Relaxed structures from a DFT study of a Si dangling bond (backed by two C and one N) near the interface of nitrided SiO2 on 4H-SiC(11-20)

They can include metastable forms and reference structures, such as a clean host or a free molecule. Learned potentials proposed many of the starting structures, and made any amorphous part.

A reaction's end (C68ClH4N12O60Si107, net moment 1 μB), relaxed in r2SCAN:
252
Lattice="10.6618 0 0 0 10.0772 0 0.2082 1.0451 27.3764" pbc="T T T"
Si 2.641 0.185 0.593
C 2.731 2.146 0.562
Si 0.956 2.897 0.633
Si 8.022 0.415 0.726
Si 9.957 5.401 0.682
Si 6.204 7.831 0.706
C 6.309 9.704 0.698
Si 6.276 2.87 0.778
N 0.883 4.66 0.849
Si 4.596 5.303 0.775
Si 0.94 7.858 0.767
N 1.011 9.621 0.848
N 7.861 2.166 0.905
N 6.22 4.622 0.895
N 4.63 7.055 0.905
N 10.015 7.152 0.896
C 0.049 2.145 2.13
C 8.942 4.684 2.124
C 7.212 7.189 2.149
C 3.625 9.676 2.124
Si 0.082 0.256 2.167
Si 5.383 0.28 2.196
C 5.356 2.164 2.242
Si 3.591 2.762 2.199
Si 8.919 2.794 2.172
C 3.591 4.659 2.217
Si 1.827 5.29 2.198
Si 7.173 5.302 2.194
C 1.881 7.171 2.216
Si 3.652 7.771 2.204
Si 8.986 7.816 2.177
C 8.969 9.717 2.156
Si 2.727 0.237 3.707
Si 8.077 0.267 3.731
C 2.702 2.136 3.725
C 8.072 2.169 3.747
Si 0.927 2.771 3.718
C 0.943 4.663 3.744
Si 9.83 5.301 3.723
C 9.838 7.202 3.746
Si 0.965 7.812 3.749
Si 6.306 7.817 3.728
C 0.947 9.705 3.736
C 6.294 9.709 3.725
Si 6.279 2.785 3.759
C 6.293 4.679 3.756
Si 4.503 5.293 3.758
C 4.525 7.194 3.762
Si 0.069 0.259 5.278
Si 5.403 0.259 5.269
C 0.059 2.153 5.272
C 5.39 2.154 5.286
Si 3.609 2.771 5.271
Si 8.948 2.781 5.285
C 3.613 4.66 5.286
C 8.948 4.671 5.27
Si 1.836 5.293 5.279
Si 7.173 5.303 5.286
C 1.85 7.19 5.282
C 7.184 7.197 5.272
Si 3.629 7.816 5.286
Si 8.958 7.82 5.28
C 3.623 9.705 5.261
C 8.954 9.709 5.275
Si 2.733 0.26 6.81
Si 8.065 0.264 6.814
C 2.727 2.154 6.817
C 8.058 2.158 6.825
Si 0.95 2.778 6.811
Si 6.28 2.782 6.821
C 0.952 4.666 6.818
C 6.284 4.671 6.823
Si 4.506 5.298 6.821
Si 9.84 5.301 6.81
C 4.514 7.194 6.824
C 9.846 7.196 6.815
Si 0.961 7.818 6.815
Si 6.29 7.82 6.809
C 0.957 9.706 6.821
C 6.287 9.709 6.811
C 1.851 7.194 8.346
C 7.182 7.197 8.343
Si 8.958 7.82 8.348
Si 5.399 10.342 8.348
C 0.063 2.155 8.353
C 5.392 2.159 8.354
Si 3.616 2.78 8.36
Si 8.949 2.781 8.362
C 3.618 4.669 8.357
C 8.95 4.669 8.351
Si 1.842 5.3 8.351
Si 7.175 5.304 8.355
Si 3.626 7.82 8.358
C 3.622 9.71 8.355
C 8.955 9.71 8.355
Si 0.07 10.339 8.364
C 2.727 2.157 9.909
C 8.055 2.159 9.906
Si 0.947 2.776 9.894
Si 6.279 2.786 9.889
C 0.951 4.666 9.888
C 6.286 4.675 9.894
Si 4.511 5.303 9.89
Si 9.836 5.299 9.888
C 4.523 7.2 9.897
C 9.851 7.195 9.879
Si 0.969 7.817 9.88
Si 6.298 7.824 9.88
C 0.961 9.707 9.914
C 6.291 9.712 9.881
Si 2.738 10.338 9.904
Si 8.068 10.342 9.895
C 5.4 2.171 11.426
C 10.719 2.152 11.431
C 3.634 4.678 11.428
C 8.937 4.667 11.434
Si 1.849 5.291 11.417
Si 7.163 5.31 11.432
C 1.865 7.197 11.4
C 7.189 7.208 11.411
Si 3.646 7.82 11.441
Si 8.976 7.827 11.412
C 8.952 9.72 11.437
Si 5.415 10.347 11.418
Si 3.61 2.786 11.452
Si 8.937 2.773 11.451
C 3.629 9.717 11.451
Si 10.732 10.332 11.465
Si 9.864 5.323 12.934
C 9.902 7.204 12.936
C 2.685 2.162 13.032
C 8.04 2.156 13.048
Si 0.916 2.745 12.991
Si 6.261 2.793 12.989
C 0.945 4.648 12.961
C 6.28 4.683 13.015
Si 4.493 5.309 12.992
C 4.567 7.193 13.009
Si 1.008 7.814 12.953
Si 6.332 7.823 12.973
C 6.311 9.721 12.966
Si 8.09 10.324 13.013
Si 2.722 10.353 13
C 0.966 9.701 13.06
N 2.016 7.123 14.215
N 10.597 2.031 14.311
N 5.234 2.157 14.264
N 3.5 4.64 14.302
N 7.341 7.167 14.268
N 9.033 9.605 14.344
Si 1.893 5.39 14.398
Si 8.955 7.845 14.421
Si 5.353 10.468 14.392
Si 9.051 2.839 14.478
Si 3.651 2.888 14.472
C 9.023 4.72 14.518
Si 7.251 5.411 14.461
Si 3.59 7.829 14.473
C 3.656 9.695 14.481
Si 10.631 10.343 14.556
H 3.139 10.048 15.384
O 6.3 10.106 15.64
O 0.933 5.176 15.719
O 9.675 7.152 15.726
O 6.467 4.975 15.805
Si 10 5.543 15.907
O 4.137 7.255 15.891
O 3.133 2.524 15.993
O 0.543 9.879 16.04
Cl 8.299 2.363 16.313
H 9.249 10.624 16.939
O 4.131 4.671 17.094
Si 5.717 5.021 17.218
Si 6.267 9.934 17.221
Si 3.283 3.335 17.411
O 9.534 5.135 17.397
Si 4.544 7.511 17.432
O 4.983 9.05 17.596
O 7.62 9.214 17.667
Si 0.469 9.946 17.698
O 5.78 6.526 17.795
O 6.219 1.276 17.936
O 1.838 3.606 18.05
O 0.444 1.412 18.15
O 6.361 3.927 18.211
O 1.874 9.354 18.272
O 3.335 7.248 18.467
O 4.125 2.552 18.564
O 10.014 9.11 18.569
Si 5.733 2.545 18.77
Si 0.911 2.676 19.005
Si 9.841 5.03 18.979
Si 8.465 9.264 19.04
O 0.421 6.012 19.344
Si 2.686 8.451 19.34
O 10.25 3.521 19.389
O 8.582 5.498 19.894
O 7.864 8.039 19.899
O 8.22 10.613 19.921
O 3.907 9.247 20.045
O 1.769 2.24 20.298
O 6.258 2.372 20.274
O 1.763 7.874 20.541
Si 0.647 6.744 20.774
Si 8.416 6.841 20.809
Si 7.163 1.21 20.96
O 9.89 7.348 21.277
Si 4.523 9.75 21.446
O 6.105 10.135 21.42
Si 2.332 1.848 21.743
O 3.707 1.019 21.779
O 1.034 5.659 21.919
O 8.021 1.936 22.134
O 7.452 6.58 22.067
O 1.162 0.986 22.474
O 4.288 8.578 22.537
O 2.672 3.153 22.645
O 9.653 4.091 22.632
Si 8.303 3.252 23.045
O 6.973 4.187 22.98
Si 10.821 5.113 23.172
Si 6.817 5.767 23.326
O 5.287 6.298 23.576
Si 4.936 7.882 23.839
O 10.158 6.325 23.981
O 6.393 8.53 24.044
Si 1.032 10.833 24.069
Si 2.318 3.375 24.206
O 1.172 4.495 24.258
O 10.147 10.701 24.45
O 1.925 9.576 24.508
O 8.595 2.774 24.573
O 7.668 5.965 24.702
O 1.671 2.034 24.834
O 8.883 8.242 25.036
O 7.569 10.516 25.015
O 3.6 3.759 25.094
Si 9.084 6.641 25.122
O 4.021 8.228 25.142
Si 8.906 1.321 25.197
Si 7.432 8.927 25.188
Si 2.859 9.179 25.766
Si 4.05 4.009 26.62
O 9.534 6.125 26.589
O 6.908 8.403 26.618
O 3.399 10.5 26.611
O 9.18 1.318 26.783
O 5.603 3.491 26.827
H 0.42 3.628 26.776
O 4.12 5.638 26.843
O 1.891 8.381 26.791
H 5.98 11.097 27.183

A reaction's end (C68ClH4N12O60Si107, net moment 1 μB), relaxed in HSE06:
252
Lattice="10.6618 0 0 0 10.0772 0 0.2082 1.0451 27.3764" pbc="T T T"
Si 2.634 0.175 0.612
C 2.725 2.138 0.585
Si 8.014 0.41 0.738
Si 0.952 2.889 0.654
Si 9.954 5.394 0.694
Si 6.201 7.823 0.724
C 6.304 9.696 0.714
Si 6.267 2.86 0.801
Si 4.596 5.293 0.801
Si 0.939 7.85 0.782
N 7.851 2.157 0.923
N 0.876 4.65 0.865
N 6.215 4.611 0.915
N 4.633 7.042 0.924
N 10.016 7.142 0.913
N 1.007 9.611 0.865
C 0.041 2.134 2.141
C 8.937 4.674 2.131
C 3.621 9.664 2.135
Si 0.077 0.245 2.18
Si 5.377 0.27 2.209
Si 3.583 2.75 2.216
Si 8.912 2.783 2.184
C 3.584 4.647 2.233
Si 1.821 5.28 2.212
Si 7.168 5.291 2.21
C 1.881 7.16 2.225
C 7.211 7.178 2.16
Si 3.651 7.758 2.218
Si 8.985 7.805 2.189
C 8.965 9.707 2.162
C 5.346 2.152 2.257
Si 2.72 0.224 3.714
Si 8.07 0.255 3.735
C 2.692 2.123 3.733
Si 0.918 2.758 3.725
Si 9.825 5.29 3.728
Si 6.302 7.805 3.736
C 0.941 9.693 3.744
C 6.289 9.697 3.732
C 8.064 2.157 3.752
Si 6.273 2.773 3.768
C 0.936 4.651 3.752
C 6.287 4.667 3.765
Si 4.497 5.281 3.768
C 4.522 7.181 3.772
C 9.835 7.19 3.752
Si 0.961 7.8 3.756
Si 0.061 0.246 5.282
Si 5.395 0.246 5.272
C 0.049 2.139 5.273
C 5.38 2.14 5.288
Si 3.6 2.757 5.275
Si 8.94 2.768 5.285
C 3.606 4.647 5.291
C 8.941 4.658 5.27
Si 1.83 5.28 5.283
Si 7.168 5.291 5.291
C 1.846 7.177 5.285
C 7.18 7.184 5.275
Si 3.623 7.803 5.291
Si 8.953 7.807 5.283
C 3.616 9.692 5.264
C 8.947 9.695 5.274
C 2.716 2.139 6.816
C 8.047 2.144 6.815
Si 0.941 2.763 6.809
Si 6.271 2.768 6.817
C 0.943 4.652 6.816
C 6.276 4.657 6.822
Si 4.499 5.284 6.821
Si 9.833 5.288 6.809
C 4.508 7.179 6.824
C 9.841 7.181 6.813
Si 0.954 7.804 6.814
Si 6.283 7.806 6.808
C 0.949 9.692 6.821
C 6.279 9.694 6.808
Si 2.723 10.323 6.81
Si 8.056 10.327 6.81
C 5.379 2.143 8.344
C 10.713 2.139 8.344
Si 8.938 2.765 8.346
C 8.941 4.654 8.343
Si 1.833 5.285 8.347
C 1.844 7.179 8.341
C 7.175 7.182 8.337
Si 8.95 7.804 8.342
C 8.946 9.693 8.345
Si 5.388 10.327 8.341
Si 3.604 2.765 8.355
C 3.608 4.654 8.352
Si 7.168 5.289 8.35
Si 3.618 7.805 8.356
C 3.612 9.695 8.35
Si 10.721 10.324 8.361
C 2.711 2.14 9.898
C 8.043 2.143 9.874
Si 0.933 2.76 9.883
Si 6.267 2.769 9.873
C 0.94 4.649 9.878
C 6.275 4.658 9.883
Si 4.502 5.287 9.882
Si 9.827 5.283 9.88
C 4.514 7.184 9.891
C 9.844 7.177 9.868
Si 0.959 7.801 9.872
Si 6.289 7.808 9.87
C 0.95 9.69 9.909
C 6.281 9.696 9.87
Si 2.725 10.322 9.896
Si 8.057 10.328 9.88
C 10.703 2.135 11.413
C 5.377 2.153 11.4
Si 3.591 2.769 11.438
Si 8.921 2.755 11.418
C 8.925 4.649 11.42
C 3.621 4.662 11.414
Si 1.836 5.275 11.405
Si 7.154 5.293 11.418
C 1.855 7.181 11.389
C 7.181 7.189 11.396
Si 3.634 7.804 11.432
Si 8.968 7.807 11.397
C 3.614 9.701 11.441
C 8.943 9.697 11.416
Si 5.4 10.329 11.401
Si 10.72 10.316 11.459
Si 6.247 2.774 12.948
C 0.932 4.63 12.943
Si 9.85 5.296 12.926
C 9.893 7.183 12.918
Si 0.996 7.799 12.938
C 6.298 9.698 12.944
C 2.667 2.147 13.018
C 8.011 2.128 12.959
Si 0.888 2.727 12.978
C 6.269 4.665 12.996
Si 4.482 5.293 12.972
C 4.557 7.175 12.997
Si 6.322 7.802 12.954
Si 2.708 10.339 12.987
Si 8.076 10.306 12.978
C 0.951 9.686 13.062
N 5.224 2.146 14.231
N 2.01 7.108 14.194
N 7.328 7.143 14.249
N 10.567 2.011 14.28
N 3.488 4.627 14.279
N 9.011 9.59 14.32
Si 8.982 2.789 14.438
Si 3.642 2.878 14.445
Si 1.881 5.377 14.37
Si 7.253 5.386 14.437
Si 8.941 7.827 14.394
Si 5.347 10.46 14.36
C 9.011 4.697 14.514
Si 3.58 7.815 14.456
C 3.652 9.683 14.465
Si 10.594 10.345 14.551
H 3.141 10.04 15.368
O 6.311 10.14 15.61
O 0.925 5.169 15.691
O 9.661 7.137 15.699
O 6.501 4.91 15.793
Si 9.994 5.532 15.887
O 4.111 7.262 15.889
O 3.146 2.533 15.98
O 0.444 9.949 16.081
H 7.698 2.409 16.828
O 4.155 4.684 17.064
Cl 8.888 2.171 17.227
Si 5.738 5.018 17.191
Si 6.267 9.956 17.186
Si 3.296 3.36 17.383
O 9.575 5.164 17.405
Si 4.57 7.508 17.413
O 5.008 9.047 17.573
O 5.821 6.529 17.735
O 7.634 9.294 17.653
Si 0.55 9.961 17.717
O 6.16 1.324 17.85
O 1.868 3.655 18.041
O 0.608 1.411 18.212
O 6.362 3.926 18.2
O 1.913 9.275 18.245
O 3.415 7.231 18.505
O 10.011 9.228 18.528
O 4.11 2.586 18.559
Si 5.709 2.554 18.76
Si 1.001 2.721 19.039
Si 9.896 5.055 18.98
Si 8.474 9.311 19.022
O 0.457 6.056 19.348
O 10.342 3.563 19.42
Si 2.736 8.429 19.353
O 7.914 8.043 19.844
O 8.634 5.51 19.898
O 3.925 9.274 20.05
O 8.209 10.615 19.952
O 1.852 2.315 20.337
O 6.237 2.349 20.252
O 1.805 7.877 20.558
Si 0.67 6.765 20.787
Si 8.448 6.864 20.789
Si 7.155 1.222 20.975
O 9.913 7.383 21.272
O 6.11 10.148 21.449
Si 4.532 9.76 21.462
O 3.723 1.023 21.811
Si 2.37 1.879 21.781
O 1.032 5.675 21.93
O 7.468 6.612 22.038
O 8.008 1.976 22.126
O 1.178 1.028 22.486
O 4.292 8.581 22.537
O 2.723 3.17 22.688
O 9.659 4.11 22.667
O 6.981 4.226 22.961
Si 8.298 3.279 23.052
Si 10.828 5.134 23.189
Si 6.834 5.804 23.303
O 5.3 6.32 23.56
Si 4.93 7.893 23.846
O 10.18 6.351 24
O 6.381 8.541 24.069
Si 1.024 10.864 24.078
Si 2.328 3.394 24.234
O 1.187 4.514 24.264
O 10.136 10.743 24.443
O 1.9 9.6 24.524
O 8.558 2.783 24.575
O 7.686 5.992 24.676
O 1.663 2.058 24.849
O 7.562 10.52 25.022
O 3.6 3.767 25.129
Si 9.093 6.661 25.13
O 3.994 8.238 25.132
O 8.879 8.258 25.052
Si 8.887 1.337 25.201
Si 7.426 8.934 25.206
Si 2.839 9.187 25.772
O 9.533 6.136 26.595
O 6.907 8.41 26.634
O 3.385 10.497 26.624
Si 4.048 4.006 26.654
O 9.16 1.329 26.785
H 0.424 3.625 26.792
O 1.88 8.384 26.798
O 5.597 3.483 26.852
O 4.119 5.631 26.872
H 5.974 11.087 27.199

A reaction's end (C68ClH4N12O60Si107, net moment 1 μB), relaxed in HSE06:
252
Lattice="10.6618 0 0 0 10.0772 0 0.2082 1.0451 27.3764" pbc="T T T"
Si 2.637 0.172 0.613
C 2.728 2.134 0.582
Si 8.018 0.406 0.74
Si 0.955 2.885 0.654
Si 9.956 5.39 0.695
Si 6.204 7.818 0.725
C 6.308 9.692 0.716
Si 6.269 2.855 0.801
Si 4.597 5.287 0.797
Si 0.943 7.846 0.784
N 7.853 2.153 0.928
N 0.879 4.646 0.867
N 6.217 4.605 0.916
N 4.636 7.037 0.925
N 10.021 7.138 0.915
N 1.011 9.607 0.868
C 0.045 2.13 2.143
C 8.94 4.67 2.134
C 3.625 9.66 2.136
Si 0.081 0.241 2.182
Si 5.381 0.265 2.211
Si 3.587 2.746 2.214
Si 8.915 2.779 2.188
C 3.587 4.643 2.233
Si 1.824 5.275 2.212
Si 7.171 5.286 2.21
C 1.885 7.155 2.228
C 7.215 7.173 2.162
Si 3.655 7.753 2.218
Si 8.989 7.8 2.191
C 8.969 9.703 2.165
C 5.35 2.147 2.259
Si 2.726 0.22 3.716
Si 8.075 0.25 3.739
C 2.697 2.119 3.735
Si 0.923 2.754 3.727
Si 9.829 5.285 3.73
Si 6.307 7.8 3.737
C 0.946 9.688 3.746
C 6.294 9.692 3.735
C 8.068 2.152 3.758
Si 6.277 2.769 3.77
C 0.941 4.646 3.754
C 6.291 4.662 3.767
Si 4.502 5.276 3.768
C 4.527 7.177 3.773
C 9.84 7.186 3.755
Si 0.966 7.795 3.758
Si 0.067 0.242 5.284
Si 5.401 0.241 5.275
C 0.055 2.135 5.276
C 5.387 2.136 5.293
Si 3.606 2.752 5.277
Si 8.945 2.764 5.292
C 3.611 4.642 5.293
C 8.946 4.653 5.275
Si 1.835 5.275 5.285
Si 7.173 5.286 5.293
C 1.852 7.172 5.287
C 7.185 7.179 5.277
Si 3.629 7.799 5.292
Si 8.958 7.802 5.286
C 3.622 9.688 5.266
C 8.953 9.691 5.278
C 2.723 2.135 6.819
C 8.054 2.139 6.827
Si 0.948 2.759 6.812
Si 6.278 2.763 6.823
C 0.95 4.647 6.819
C 6.282 4.652 6.825
Si 4.506 5.279 6.823
Si 9.84 5.282 6.812
C 4.515 7.175 6.826
C 9.847 7.176 6.816
Si 0.96 7.799 6.816
Si 6.29 7.801 6.81
C 0.956 9.687 6.823
C 6.286 9.689 6.811
Si 2.73 10.319 6.811
Si 8.062 10.322 6.815
C 10.722 2.134 8.348
C 8.948 4.648 8.35
Si 1.841 5.28 8.349
C 1.852 7.174 8.343
C 7.183 7.177 8.339
Si 8.957 7.8 8.345
Si 5.396 10.323 8.345
C 5.389 2.139 8.352
Si 3.614 2.76 8.358
Si 8.946 2.76 8.36
C 3.616 4.649 8.355
Si 7.175 5.284 8.354
Si 3.626 7.801 8.357
C 3.62 9.69 8.352
C 8.954 9.689 8.351
Si 0.068 10.319 8.363
C 2.724 2.136 9.903
C 8.052 2.137 9.9
Si 0.946 2.755 9.883
Si 6.276 2.765 9.885
C 0.949 4.644 9.881
C 6.283 4.653 9.888
Si 4.51 5.283 9.884
Si 9.835 5.276 9.885
C 4.523 7.179 9.892
C 9.852 7.171 9.872
Si 0.968 7.796 9.874
Si 6.297 7.803 9.871
C 0.959 9.685 9.91
C 6.289 9.691 9.873
Si 2.735 10.318 9.897
Si 8.065 10.32 9.887
C 10.717 2.129 11.41
C 5.399 2.152 11.418
Si 8.938 2.747 11.442
Si 3.609 2.765 11.444
C 8.933 4.641 11.429
C 3.63 4.657 11.418
Si 1.846 5.271 11.407
Si 7.161 5.288 11.423
C 1.865 7.177 11.391
C 7.19 7.184 11.395
Si 3.645 7.8 11.433
Si 8.976 7.801 11.401
C 3.625 9.697 11.441
C 8.951 9.693 11.422
Si 5.412 10.329 11.405
Si 10.729 10.309 11.459
C 0.939 4.626 12.945
Si 9.857 5.293 12.928
C 9.905 7.174 12.921
Si 1.008 7.792 12.94
C 6.308 9.695 12.945
C 2.676 2.142 13.017
C 8.044 2.119 13.029
Si 0.906 2.723 12.967
Si 6.27 2.776 12.983
C 6.275 4.667 13.002
Si 4.489 5.289 12.976
C 4.567 7.171 12.998
Si 6.334 7.799 12.953
Si 2.714 10.333 12.983
Si 8.088 10.294 12.992
C 0.96 9.68 13.057
N 5.205 2.126 14.227
N 2.02 7.101 14.197
N 7.348 7.147 14.237
N 10.59 2.014 14.264
N 3.493 4.623 14.282
N 9.029 9.579 14.317
Si 1.887 5.372 14.375
Si 7.252 5.393 14.448
Si 8.956 7.824 14.395
Si 5.343 10.44 14.36
Si 9.029 2.801 14.494
Si 3.631 2.875 14.454
C 9.016 4.69 14.522
Si 3.589 7.81 14.457
C 3.648 9.675 14.46
Si 10.609 10.342 14.545
H 6.961 3.042 14.988
H 3.141 10.032 15.365
O 6.296 10.125 15.61
O 0.929 5.164 15.695
O 9.672 7.134 15.7
O 6.458 5.051 15.812
Si 9.999 5.53 15.891
O 4.137 7.277 15.889
O 3.144 2.534 15.989
O 0.454 9.933 16.068
Cl 8.6 2.171 16.405
O 4.133 4.692 17.081
Si 5.71 5.059 17.221
Si 6.277 9.977 17.191
Si 3.291 3.355 17.4
O 9.553 5.147 17.393
Si 4.55 7.546 17.424
O 5.006 9.079 17.584
O 7.643 9.295 17.639
Si 0.51 9.982 17.707
O 5.768 6.554 17.812
O 6.211 1.327 17.881
O 1.85 3.617 18.047
O 0.448 1.438 18.161
O 6.369 3.96 18.193
O 1.897 9.382 18.28
O 3.339 7.282 18.457
O 10.001 9.197 18.517
O 4.136 2.585 18.555
Si 5.742 2.577 18.744
Si 0.922 2.703 19.01
Si 9.854 5.056 18.972
Si 8.467 9.315 19.016
O 0.429 6.037 19.347
Si 2.702 8.469 19.348
O 10.267 3.552 19.391
O 8.594 5.531 19.88
O 7.889 8.07 19.86
O 8.217 10.643 19.921
O 3.923 9.255 20.052
O 6.264 2.394 20.245
O 1.77 2.268 20.309
O 1.768 7.893 20.537
Si 0.649 6.767 20.775
Si 8.423 6.876 20.785
Si 7.164 1.246 20.953
O 9.893 7.379 21.266
Si 4.532 9.777 21.448
O 6.107 10.177 21.422
Si 2.334 1.868 21.75
O 3.704 1.037 21.769
O 1.028 5.689 21.925
O 7.454 6.616 22.039
O 8.018 1.979 22.12
O 1.168 1.003 22.482
O 4.302 8.612 22.543
O 2.686 3.164 22.657
O 9.66 4.116 22.663
Si 8.301 3.281 23.049
O 6.983 4.228 22.966
Si 10.83 5.141 23.186
Si 6.829 5.807 23.306
O 5.296 6.329 23.56
Si 4.935 7.905 23.843
O 10.179 6.352 24.003
O 6.39 8.544 24.068
Si 1.022 10.856 24.075
Si 2.325 3.39 24.214
O 1.193 4.52 24.256
O 10.136 10.737 24.448
O 1.9 9.595 24.529
O 8.564 2.783 24.572
O 7.683 5.997 24.678
O 1.662 2.056 24.834
O 7.563 10.522 25.031
O 3.6 3.757 25.115
Si 9.092 6.661 25.132
O 4.001 8.243 25.133
O 8.884 8.259 25.058
Si 8.89 1.338 25.203
Si 7.43 8.935 25.209
Si 2.843 9.186 25.773
Si 4.049 3.999 26.642
O 9.532 6.133 26.597
O 6.908 8.406 26.635
O 3.387 10.497 26.624
O 9.165 1.333 26.788
H 0.425 3.621 26.793
O 1.888 8.381 26.801
O 5.598 3.478 26.851
O 4.121 5.624 26.867
H 5.978 11.083 27.202
